Relaxed structures: amorphous SiO2/HfO2 with an oxide layer of 50% Nb and 50% Sr

Each slab has the added oxide between SiO2 below and HfO2 above. Learned potentials melted, quenched and relaxed it. DFT then relaxed only its middle, for up to 12 steps.

A slab (Hf24Nb4O110Si24Sr4), relaxed in r2SCAN:
166
Lattice="10.5 0 0 0 10.5 0 0 0 29" pbc="T T F"
O 0.204 5.249 5.024
O 2.096 7.242 5.157
O 9.776 2.42 5.278
O 7.091 1.838 5.424
O 10 7.893 5.379
O 7.37 8.236 5.362
O 4.869 7.239 5.493
O 8.949 10.359 5.487
Si 0.604 6.722 5.644
Si 8.625 1.405 5.91
Si 10.411 3.842 5.86
O 4.255 3.054 6.029
Si 3.409 7.758 6.002
Si 8.78 8.806 5.96
O 3.461 9.398 6.026
Si 6.324 7.329 6.214
Si 5.748 2.313 6.311
O 1.421 3.504 6.443
O 7.015 5.874 6.404
O 5.224 0.851 6.833
O 9.135 4.276 6.773
O 2.651 1.291 7.019
Si 2.862 2.906 6.95
Si 3.783 0.12 7.057
O 6.499 3.457 7.183
Si 7.624 4.631 7.228
O 0.657 6.54 7.261
O 3.221 7.095 7.48
O 8.755 1.414 7.553
O 8.639 8.682 7.609
O 6.136 8.044 7.678
Si 1.826 6.92 8.303
O 3.176 3.6 8.409
O 3.758 9.966 8.518
Si 7.291 8.768 8.568
O 0.897 0.238 8.819
O 7.843 4.937 8.791
O 7.026 10.352 8.816
Si 8.069 1.095 8.982
O 1.656 8.335 9.04
Si 2.23 9.821 9.246
O 1.83 5.863 9.524
O 7.233 2.384 9.557
Si 7.756 3.864 9.991
O 7.879 8.125 9.96
O 9.185 0.8 10.096
Si 0.289 0.321 10.376
Sr 3.139 2.361 10.377
O 9.255 3.654 10.529
O 10.072 6.66 10.668
O 2.124 10.359 10.772
Si 1.021 5.945 10.904
Si 9.234 8.038 10.905
O 10.211 9.331 11.023
O 0.63 1.804 11.19
O 6.813 4.454 11.178
O 1.008 4.404 11.48
Si 10.374 3.213 11.588
O 4.987 2.595 11.918
O 1.827 6.806 12.014
O 6.29 10.131 12.028
Si 5.757 3.904 12.274
O 8.494 7.823 12.374
O 4.75 5.124 12.737
Nb 6.909 8.791 12.956
O 9.783 3.141 13.068
Sr 7.984 1.479 13.327
Si 1.753 7.134 13.588
O 6.667 3.672 13.693
O 2.117 8.74 13.707
Si 3.951 5.076 14.134
O 3.076 3.654 14.204
O 6.063 7.442 14.189
O 7.809 9.701 14.195
O 3.246 0.733 14.299
O 3.011 6.363 14.331
O 0.464 6.536 14.324
Si 2.882 9.699 14.761
Sr 8.83 7.27 14.942
O 10.181 1.267 14.981
Si 3.457 2.219 15.022
Sr 0.436 3.816 15.04
O 4.956 5.299 15.424
O 4.175 8.948 15.374
O 4.944 2.492 15.563
Nb 6.523 3.775 15.598
Nb 5.303 7.481 15.927
O 7.689 2.409 15.974
O 7.682 5.287 15.965
O 1.835 9.698 16.04
O 2.266 2.237 16.126
Nb 0.059 0.122 16.262
O 9.476 9.161 16.272
O 6.628 8.631 16.469
O 5.982 6.585 17.634
O 3.71 7.465 17.59
O 9.143 0.662 17.678
O 6.386 3.816 17.772
O 1.18 4.134 17.804
O 3.661 0.445 17.907
O 1.13 0.546 17.932
O 8.994 3.907 17.876
O 3.669 4.034 17.937
O 8.685 7.374 17.912
Hf 7.923 9.363 17.891
O 6.606 0.5 17.96
O 1.197 7.427 17.956
Hf 7.786 5.579 18.112
Hf 7.793 2.233 18.159
Hf 2.603 2.272 18.156
Hf 2.544 9.191 18.154
Hf 2.508 5.729 18.28
Hf 5.15 0.418 19.342
Hf 5.123 3.962 19.402
Hf 10.394 3.969 19.386
Hf 5.188 7.387 19.351
Hf 10.285 7.454 19.381
Hf 10.374 0.531 19.503
O 4.05 9.107 19.545
O 9.307 9.291 19.465
O 4.079 2.194 19.612
O 9.289 5.682 19.632
O 6.611 8.999 19.609
O 9.246 2.197 19.689
O 3.971 5.776 19.696
O 1.326 2.257 19.81
O 6.566 2.265 19.843
O 6.577 5.629 19.842
O 1.344 9.26 19.823
O 1.302 5.681 19.88
O 0.19 0.442 21.503
O 5.438 0.441 21.504
O 0.189 3.94 21.501
O 5.438 3.941 21.506
O 0.188 7.447 21.502
O 5.439 7.44 21.502
O 2.717 0.445 21.698
O 7.967 0.439 21.703
O 2.717 3.944 21.7
O 7.965 3.938 21.7
O 2.716 7.446 21.695
O 7.966 7.442 21.701
Hf 1.603 2.194 21.986
Hf 6.851 2.188 21.989
Hf 1.603 5.696 21.983
Hf 6.852 5.69 21.988
Hf 1.6 9.195 21.984
Hf 6.852 9.191 21.989
Hf 4.186 0.442 23.089
Hf 9.44 0.44 23.091
Hf 4.189 3.943 23.091
Hf 9.439 3.939 23.087
Hf 4.186 7.444 23.086
Hf 9.439 7.443 23.089
O 0.234 2.194 23.459
O 3.041 2.195 23.515
O 5.483 2.191 23.463
O 8.292 2.191 23.516
O 0.235 5.695 23.456
O 3.042 5.696 23.51
O 5.485 5.695 23.462
O 8.294 5.69 23.511
O 0.23 9.195 23.459
O 3.036 9.195 23.514
O 5.477 9.191 23.457
O 8.288 9.191 23.522

A slab (Hf24Nb4O110Si24Sr4), relaxed in r2SCAN:
166
Lattice="10.5 0 0 0 10.5 0 0 0 29" pbc="T T F"
O 7.592 0.254 5.029
O 5.003 0.852 5.02
O 8.409 8.034 5.035
O 2.281 0.068 5.306
O 10.147 10.115 5.255
O 7.334 5.437 5.407
O 4.732 4.597 5.47
O 6.743 2.852 5.575
Si 8.635 9.6 5.557
Si 6.46 1.243 5.69
O 2.041 4.934 5.743
Si 3.574 0.929 5.818
O 3.147 2.494 5.773
O 9.927 5.965 5.84
Si 8.407 6.592 5.865
Si 6.264 4.363 6.025
Si 3.355 4.049 6.158
Si 0.918 10.482 6.204
Si 0.693 5.272 6.611
O 0.814 1.424 6.926
O 8.428 9.501 7.166
O 3.861 0.274 7.294
O 6.341 0.931 7.282
O 0.218 3.897 7.276
O 7.872 6.981 7.357
O 0.94 9.397 7.408
O 5.873 8.886 7.473
O 6.105 4.55 7.657
O 3.555 4.084 7.784
O 1.153 6.205 7.838
Si 7.405 8.448 7.862
Si 5.293 10.36 7.935
Si 0.314 2.493 8.017
O 9.287 2.164 8.41
Si 4.897 4.13 8.697
Si 0.876 9.513 9.08
Si 1.061 6.444 9.426
O 10.042 10.363 9.448
O 1.098 2.575 9.477
O 7.406 8.588 9.48
O 5.267 10.305 9.52
O 5.077 2.83 9.598
O 4.828 5.472 9.593
O 0.73 8.007 9.627
Si 9.042 1.117 9.667
O 10.295 5.518 9.898
O 2.077 10.21 9.961
O 7.603 0.582 10.131
O 2.365 6.051 10.331
Si 6.625 9.799 10.259
Si 3.865 5.674 10.866
O 9.485 1.996 10.967
Si 0.529 2.496 11.027
Si 4.612 2.721 11.164
O 3.681 1.431 11.279
Si 2.507 0.319 11.445
Si 9.926 5.144 11.421
O 3.862 4.156 11.552
O 4.53 6.89 11.712
O 6.077 9.307 11.67
O 0.448 3.928 11.806
O 1.274 1.364 11.925
O 8.345 4.795 11.913
O 5.955 2.442 12.025
O 9.855 6.571 12.223
O 7.082 7.18 12.433
Si 5.617 7.918 12.41
O 2.824 9.738 12.567
Si 8.325 6.259 12.811
Nb 6.961 3.324 13.406
O 6.108 4.847 13.558
O 4.977 8.367 13.802
O 8.743 3.281 14.229
O 8.552 6.147 14.366
O 2.357 7.02 14.399
Nb 2.856 8.759 14.462
Sr 0.28 1.36 14.698
O 1.448 9.746 14.938
O 6.522 2.406 14.986
Sr 4.824 6.184 15.319
O 1.641 3.051 15.53
Sr 5.888 10.108 15.776
O 6.691 7.75 15.899
Nb 8.073 3.276 16.147
Sr 1.099 5.708 16.063
O 6.88 4.843 16.191
Nb 8.004 6.565 16.176
O 3.834 8.591 16.154
O 3.837 1.576 16.422
O 8.976 1.57 16.426
Si 2.924 2.925 16.464
O 3.635 4.416 16.467
O 9.429 7.748 16.491
O 9.375 4.653 16.553
O 2.538 2.895 18.12
O 2.67 6.518 18.12
O 5.193 6.49 18.102
O 5.283 10.041 18.075
O 7.82 3.069 18.163
O 7.967 6.446 18.235
O 7.986 9.936 18.21
O 0 10.003 18.194
O 0.017 6.376 18.328
O 2.766 9.999 18.326
O 5.088 3.012 18.397
O 10.365 2.963 18.4
Hf 3.977 8.281 18.364
Hf 4.052 1.181 18.532
Hf 9.309 1.154 18.51
Hf 4.092 4.813 18.535
Hf 9.383 8.287 18.504
Hf 9.377 4.714 18.737
Hf 6.66 9.97 19.732
Hf 1.345 2.924 19.815
Hf 6.567 2.993 19.803
Hf 1.451 6.487 19.781
Hf 6.595 6.546 19.76
Hf 1.399 9.974 19.771
O 5.488 8.271 19.857
O 0.271 1.176 20.041
O 5.536 1.176 20.003
O 5.543 4.821 20.026
O 0.303 8.232 19.982
O 2.834 4.722 20.146
O 2.814 1.3 20.205
O 8.056 1.266 20.154
O 0.325 4.712 20.16
O 8.037 4.715 20.246
O 2.838 8.177 20.161
O 8.053 8.208 20.184
O 1.68 2.981 21.876
O 6.929 2.984 21.887
O 1.677 6.485 21.88
O 6.925 6.487 21.893
O 1.676 9.976 21.876
O 6.923 9.98 21.889
O 4.209 2.98 22.077
O 9.456 2.982 22.081
O 4.208 6.48 22.074
O 9.454 6.482 22.081
O 4.205 9.978 22.082
O 9.452 9.977 22.085
Hf 3.095 1.229 22.359
Hf 8.344 1.23 22.371
Hf 3.094 4.729 22.359
Hf 8.341 4.73 22.374
Hf 3.091 8.228 22.362
Hf 8.338 8.23 22.375
Hf 0.434 2.978 23.464
Hf 5.679 2.979 23.471
Hf 0.428 6.479 23.467
Hf 5.673 6.479 23.474
Hf 0.432 9.976 23.466
Hf 5.677 9.978 23.474
O 1.727 1.226 23.83
O 6.974 1.231 23.842
O 1.727 4.725 23.833
O 6.973 4.727 23.848
O 1.727 8.232 23.84
O 4.532 1.23 23.893
O 9.787 1.23 23.893
O 4.53 4.732 23.891
O 9.786 4.732 23.895
O 4.53 8.226 23.893
O 6.973 8.234 23.854
O 9.785 8.227 23.898

A slab (Hf24Nb4O110Si24Sr4), relaxed in r2SCAN:
166
Lattice="10.5 0 0 0 10.5 0 0 0 30" pbc="T T F"
O 1.678 7.81 5.447
O 2.26 10.498 5.68
O 1.025 2.388 5.89
O 1.518 5.007 5.945
O 9.948 6.637 5.912
O 4.038 8.484 6.099
O 7.526 5.428 6.218
Si 1.042 6.544 6.229
Si 2.509 8.99 6.205
O 3.497 2.172 6.545
Si 2.102 1.363 6.555
O 5.747 3.474 6.62
O 9.637 4.157 6.638
O 5.216 6.1 6.58
O 5.687 0.768 6.705
Si 0.705 3.779 6.665
Si 9.001 5.64 6.767
Si 6.244 4.941 7.066
Si 4.938 7.596 7.108
Si 4.978 2.168 7.16
O 6.199 8.6 7.38
O 1.365 6.654 7.828
O 2.074 9.091 7.758
Si 6.011 10.142 7.846
O 1.629 1.094 8.104
O 0.963 3.523 8.267
O 8.922 6.267 8.259
O 7.383 0.137 8.514
O 4.189 7.248 8.476
O 9.574 1.588 8.563
O 6.573 4.87 8.673
O 4.911 2.234 8.803
Si 1.471 7.997 8.753
Si 0.591 2.062 8.907
O 4.709 10.22 8.872
O 10.448 8.305 9.18
Si 8.236 1.189 9.382
Si 9.449 7.078 9.511
O 7.465 2.565 9.652
Si 4.557 1.01 9.88
Si 6.855 4.001 10.032
Si 3.94 7.424 10.075
O 2.312 7.872 10.118
O 10.281 6.003 10.407
O 8.187 7.601 10.407
O 0.751 2.167 10.515
O 8.75 0.376 10.693
O 3.239 0.979 10.725
O 3.936 5.936 10.707
O 8.076 4.622 10.944
O 5.812 1.019 10.981
O 5.519 3.931 10.972
O 4.66 8.473 10.97
O 2.713 3.777 11.357
Si 4.123 4.579 11.514
Si 9.491 5.152 11.532
Si 1.319 3.066 11.737
Si 8.137 7.623 12.018
Sr 2.831 9.617 12.018
O 0.053 4.082 12.116
Si 8.82 0.023 12.24
Si 5.963 0.902 12.569
O 8.999 6.34 12.601
O 6.675 7.734 12.64
O 8.993 8.916 12.551
O 10.117 0.632 12.918
O 7.506 0.578 12.97
O 1.579 2.207 13.117
O 4.24 4.869 13.136
O 5.152 10.084 13.089
O 5.521 2.217 13.425
O 4.16 7.838 13.579
Si 5.62 8.579 13.55
O 1.644 6.395 13.864
Si 0.725 1.119 13.974
Nb 3.389 6.227 14.189
O 1.612 10.299 14.387
Sr 10.117 7.395 14.779
O 6.242 8.637 15.027
O 0.078 1.688 15.334
Nb 5.737 2.444 15.329
O 8.615 5.65 15.322
O 7.601 2.073 15.564
O 5.321 0.736 15.724
O 3.671 6.144 15.978
O 4.143 3.054 16.291
O 3.564 9.028 16.326
O 9.887 9.584 16.413
Hf 1.64 9.729 16.371
Hf 8.948 1.014 16.528
O 6.345 4.151 16.469
O 1.363 7.728 16.682
Hf 5.534 9.489 16.723
Nb 7.838 5.406 16.892
Sr 1.426 3.106 17.087
O 1.962 0.779 17.502
O 7.645 7.235 17.471
O 7.44 10.352 17.454
Hf 3.089 7.39 17.68
O 9.689 2.164 17.881
O 9.315 4.967 17.925
O 5.147 7.764 17.98
Hf 4.819 3.813 18.08
Hf 8.894 8.831 18.227
O 4.859 0.075 18.326
O 3.187 5.389 18.446
O 6.353 5.257 18.69
O 6.267 2.533 18.933
O 3.171 2.709 18.854
O 2.591 9.02 18.877
O 9.825 10.299 19.109
O 9.855 7.397 19.178
Hf 3.058 0.628 19.252
Nb 6.304 7.179 19.432
O 0.761 3.689 19.631
O 7.147 8.905 19.59
Hf 6.372 0.535 19.66
Hf 9.931 1.83 19.831
Hf 9.897 5.364 19.874
O 8.716 3.6 20.215
Hf 2.651 4.432 20.153
O 4.683 4.103 20.279
Hf 6.779 4.086 20.344
O 1.299 1.036 20.463
O 7.891 6.098 20.486
O 4.924 6.842 20.523
Sr 0.801 8.857 20.482
O 4.67 0.956 20.597
O 8.113 1.143 20.552
O 1.274 6.079 20.558
O 2.948 4.97 22.201
O 6.45 4.97 22.202
O 9.95 4.972 22.204
O 2.95 10.22 22.189
O 6.447 10.223 22.19
O 9.95 10.226 22.188
O 2.949 2.246 22.384
O 6.449 2.247 22.388
O 9.949 2.251 22.386
O 2.95 7.494 22.395
O 6.45 7.495 22.394
O 9.95 7.497 22.384
Hf 1.198 1.132 22.672
Hf 4.698 1.13 22.67
Hf 8.199 1.133 22.671
Hf 1.199 6.38 22.684
Hf 4.699 6.38 22.686
Hf 8.2 6.379 22.686
Hf 2.949 3.712 23.78
Hf 6.449 3.712 23.782
Hf 9.95 3.713 23.784
Hf 2.95 8.969 23.777
Hf 6.451 8.969 23.776
Hf 9.95 8.967 23.771
O 1.198 10.258 24.142
O 4.697 10.259 24.143
O 8.196 10.258 24.14
O 1.199 2.563 24.202
O 4.698 2.564 24.2
O 8.199 2.563 24.204
O 1.2 5.006 24.157
O 4.698 5.006 24.155
O 8.198 5.005 24.158
O 1.195 7.818 24.206
O 4.7 7.819 24.209
O 8.203 7.82 24.206

A slab (Hf24Nb4O110Si24Sr4), relaxed in r2SCAN:
166
Lattice="10.5 0 0 0 10.5 0 0 0 29" pbc="T T F"
O 5.72 2.302 5.232
O 0.426 2.668 5.168
O 3.056 2.138 5.29
O 8.345 2.953 5.32
O 6.562 4.777 5.798
Si 6.883 3.196 5.928
Si 9.728 3.36 6.028
Si 4.426 1.811 6.081
Si 1.737 2.535 6.123
O 4.343 6.039 6.122
O 10.031 4.957 6.153
O 3.531 8.483 6.201
O 1.696 6.511 6.301
O 4.562 0.267 6.457
Si 3.181 6.99 6.703
Si 5.746 5.693 6.847
O 1.871 3.975 6.892
Si 0.891 5.282 6.993
O 1.403 1.349 7.199
O 6.633 6.939 7.335
Si 4.098 9.515 7.324
O 4.299 2.592 7.504
O 6.863 2.815 7.523
O 9.836 2.84 7.582
O 9.449 0.381 8.057
Si 0.095 1.511 8.155
O 5.412 4.876 8.208
O 5.341 8.984 8.213
Si 5.512 3.273 8.323
O 3.284 7.019 8.337
O 7.892 8.933 8.385
O 0.522 5.616 8.532
Si 6.588 8.017 8.539
O 2.936 9.624 8.475
Si 8.787 9.972 9.233
Si 3.042 8.3 9.431
O 0.668 1.46 9.631
O 5.479 2.766 9.833
Si 10.276 5.357 9.939
O 6.505 7.184 9.916
O 8.785 5.93 10.119
O 10.168 3.748 10.241
O 1.634 8.15 10.164
O 9.859 9.207 10.158
O 7.983 0.378 10.321
Si 0.732 2.638 10.694
O 4.066 8.635 10.679
O 2.292 2.968 10.947
Si 7.359 6.23 10.949
O 6.68 4.681 11.11
O 0.791 5.776 11.112
Si 0.593 8.902 11.133
O 3.87 0.755 11.253
Si 5.932 3.268 11.305
Si 7.321 0.503 11.801
Si 4.45 9.799 11.766
O 6.055 10.017 11.825
Si 3.332 2.131 11.889
O 6.943 2.115 11.887
O 1.191 10.216 11.889
O 0.096 2.043 12.056
O 4.54 3.192 12.199
O 0.224 7.918 12.339
O 7.498 6.861 12.362
Si 0.553 6.359 12.61
Si 0.934 0.93 12.921
Sr 8.83 3.581 12.9
O 8.283 0.19 13.075
O 2.41 1.658 13.196
O 3.922 9.494 13.265
O 9.842 5.646 13.403
O 1.766 5.875 13.56
O 6.817 4.22 13.895
O 0.065 0.653 14.213
Sr 4.155 5.614 14.439
O 0.415 3.35 14.507
Si 8.927 0.635 14.569
Sr 7.951 7.071 14.697
O 8.264 2.088 14.871
O 5.452 7.683 14.851
O 10.449 7.79 14.933
O 5.099 2.405 15.132
Nb 0.565 4.997 15.084
Nb 4.245 8.998 15.141
O 2.873 7.53 15.337
Nb 6.61 3.287 15.441
Sr 2.722 2.179 15.753
O 8.863 10.12 15.789
O 2.282 4.675 15.898
O 9.344 5.249 15.934
O 2.26 9.957 15.901
O 5.354 10.22 15.906
Nb 1.254 8.205 16.033
O 5.745 4.886 16.082
O 1.003 6.653 17.239
O 0.555 1.126 17.618
O 7.416 3.61 17.559
O 3.834 1.034 17.724
O 7.34 1.002 17.668
O 3.896 8.953 17.709
O 0.433 9.072 17.692
O 3.879 3.708 17.799
O 0.416 3.992 17.808
O 3.958 6.246 17.766
O 7.374 6.213 17.765
O 7.389 8.995 17.77
Hf 9.014 4.959 17.928
Hf 9.047 10.339 17.869
Hf 2.28 5.069 18.036
Hf 5.656 10.312 17.984
Hf 5.621 5.106 18.087
Hf 2.183 10.398 18.111
Hf 7.397 2.354 19.245
Hf 0.411 2.456 19.216
O 9.362 6.517 19.207
Hf 7.45 7.658 19.24
Hf 3.911 2.394 19.31
Hf 0.481 7.695 19.273
Hf 3.953 7.655 19.267
O 9.18 1.281 19.354
O 5.641 1.264 19.484
O 2.138 6.528 19.529
O 2.139 1.31 19.589
O 5.687 6.569 19.563
O 9.203 9.056 19.639
O 2.168 3.819 19.715
O 5.724 3.794 19.692
O 9.068 3.788 19.664
O 2.159 9.083 19.694
O 5.649 9.069 19.682
O 0.417 2.67 21.378
O 3.919 2.67 21.375
O 7.427 2.667 21.378
O 0.417 7.921 21.367
O 3.918 7.922 21.368
O 7.422 7.917 21.37
O 0.415 5.195 21.57
O 3.917 5.194 21.571
O 7.419 5.194 21.57
O 0.417 10.448 21.562
O 3.921 10.448 21.564
O 7.42 10.445 21.559
Hf 2.167 9.333 21.848
Hf 9.168 9.327 21.848
Hf 2.165 4.08 21.861
Hf 5.668 4.082 21.862
Hf 9.167 4.077 21.865
Hf 5.669 9.331 21.852
Hf 0.417 1.412 22.957
Hf 3.92 1.416 22.957
Hf 7.42 1.41 22.957
Hf 0.416 6.669 22.954
Hf 3.915 6.67 22.954
Hf 7.418 6.667 22.956
O 2.169 2.707 23.332
O 5.667 2.708 23.331
O 9.168 2.704 23.34
O 2.164 7.961 23.32
O 5.664 7.962 23.326
O 9.168 7.959 23.326
O 2.168 0.266 23.377
O 5.672 0.266 23.38
O 9.166 0.261 23.378
O 2.165 5.52 23.384
O 5.667 5.522 23.384
O 9.165 5.518 23.387

A slab (Hf24Nb4O110Si24Sr4), relaxed in r2SCAN:
166
Lattice="10.5 0 0 0 10.5 0 0 0 30" pbc="T T F"
O 8.34 2.939 5.497
O 9.342 5.638 5.737
O 2.795 9.296 5.928
O 4.373 0.968 6.085
O 0.444 3.66 6.096
O 0.24 7.899 6.061
Si 9.357 4.074 6.183
O 2.63 5.498 6.202
O 7.881 7.636 6.458
O 5.598 9.187 6.508
O 5.832 3.13 6.626
Si 9.432 7.019 6.604
Si 4.148 9.952 6.633
O 2.979 3.093 6.702
Si 1.805 4.212 6.827
O 5.072 6.774 6.795
Si 1.552 8.604 6.8
Si 4.413 2.364 6.934
Si 7.42 2.819 6.906
Si 6.339 7.835 7.072
Si 3.541 6.37 7.25
O 8.438 3.956 7.582
O 2.469 7.542 7.665
O 0.802 9.751 7.664
O 7.462 1.465 7.839
O 9.897 6.681 8.145
O 3.784 10.035 8.225
O 1.189 4.68 8.284
O 4.423 2.023 8.522
O 3.766 5.393 8.525
O 6.7 7.83 8.649
Si 0.62 0.262 8.903
O 9.77 1.144 8.89
O 1.883 1.278 8.904
Si 3.447 0.871 9.087
Si 0.252 5.694 9.145
Si 8.202 1.289 9.293
O 7.299 5.327 9.419
O 9.788 4.591 9.908
Si 6.72 6.772 9.879
O 7.704 0.004 10.088
O 7.942 2.682 10.099
Si 4.044 5.453 10.115
Si 8.247 4.265 10.221
O 0.679 9.908 10.248
O 5.23 6.521 10.365
O 0.437 6.733 10.39
O 3.812 0.519 10.648
O 4.33 4.042 10.855
O 2.804 6.102 10.882
O 3.292 8.574 11.063
O 7.587 7.208 11.236
O 5.901 9.228 11.304
Si 4.367 9.691 11.511
O 7.886 4.596 11.808
Si 0.161 10.033 11.768
Si 0.083 7.156 11.91
O 9.774 8.614 11.906
Nb 7.716 9.759 11.857
O 9.428 0.526 12.037
Si 2.973 7.278 11.987
O 1.305 2.127 12.363
Si 4.057 3.903 12.483
Si 7.894 6.096 12.468
O 1.476 7.312 12.71
O 1.41 9.984 12.736
O 4.062 2.322 12.787
O 9.504 6.279 12.751
O 2.606 4.542 12.921
O 7.071 0.411 12.998
Nb 2.626 1.077 12.978
O 4.14 10.131 13.042
O 4.144 7.22 13.081
O 5.125 4.678 13.357
Sr 9.756 2.718 13.594
O 7.06 6.362 13.784
Si 2.181 4.838 14.475
Nb 5.124 6.257 14.605
O 0.614 4.788 14.671
O 8.143 8.898 14.714
O 2.382 0.822 14.803
Sr 5.973 10.176 15.019
O 3.059 6.08 15.069
O 2.935 3.565 15.251
Sr 2.488 8.544 15.406
O 8.482 3.621 15.499
Sr 9.278 6.051 15.637
O 5.146 7.869 15.589
O 9.157 1.09 15.668
O 5.451 5.108 16.086
Nb 2.922 2.031 16.243
O 0.16 8.397 16.236
Hf 9.058 9.602 16.228
O 4.4 0.912 16.448
Si 8.333 2.326 16.396
O 6.857 1.699 16.685
O 1.262 1.715 16.913
O 7.476 9.272 17.59
O 2.258 9.265 17.8
O 9.018 2.574 17.914
O 3.898 2.965 17.893
Hf 5.193 4.866 18.023
O 9.37 6.847 17.957
O 4.259 6.663 18.1
Hf 5.51 1.405 18.208
O 9.913 10.112 18.261
O 1.523 6.374 18.381
Hf 0.543 8.099 18.374
Hf 5.767 8.113 18.426
O 4.911 9.916 18.383
O 6.714 6.103 18.493
Hf 0.302 1.591 18.648
O 6.32 3.366 18.879
O 1.117 3.33 19.215
O 7.067 0.968 19.471
Hf 3.11 9.827 19.53
Hf 8.375 6.53 19.587
Hf 8.314 9.868 19.562
O 1.88 0.954 19.67
Hf 8.056 2.861 19.721
Hf 2.939 6.629 19.669
Hf 2.906 2.86 19.758
O 7.077 8.244 19.911
O 3.946 4.715 19.976
O 4.327 1.31 20.064
O 8.986 4.648 20.087
O 4.382 8.147 20.127
O 9.623 8.196 20.12
O 1.81 8.31 20.069
O 9.46 1.286 20.2
O 3.064 2.947 21.805
O 8.316 2.946 21.795
O 3.066 6.446 21.806
O 8.317 6.446 21.795
O 3.064 9.948 21.806
O 8.315 9.948 21.796
O 0.343 2.944 21.995
O 5.59 2.942 22
O 0.344 6.444 21.993
O 5.591 6.441 21.999
O 0.342 9.942 21.997
O 5.59 9.942 22
Hf 4.477 1.193 22.292
Hf 9.729 1.193 22.28
Hf 4.477 4.692 22.292
Hf 9.729 4.693 22.28
Hf 4.479 8.192 22.291
Hf 9.73 8.192 22.28
Hf 1.812 2.942 23.388
Hf 7.066 2.941 23.382
Hf 1.812 6.442 23.387
Hf 7.066 6.441 23.381
Hf 1.812 9.941 23.388
Hf 7.066 9.941 23.382
O 8.358 8.194 23.75
O 0.666 1.192 23.808
O 3.107 1.196 23.765
O 5.92 1.191 23.813
O 8.359 1.195 23.752
O 0.665 4.694 23.809
O 3.106 4.692 23.764
O 5.919 4.692 23.813
O 8.359 4.694 23.75
O 0.665 8.191 23.81
O 3.107 8.195 23.762
O 5.919 8.191 23.813
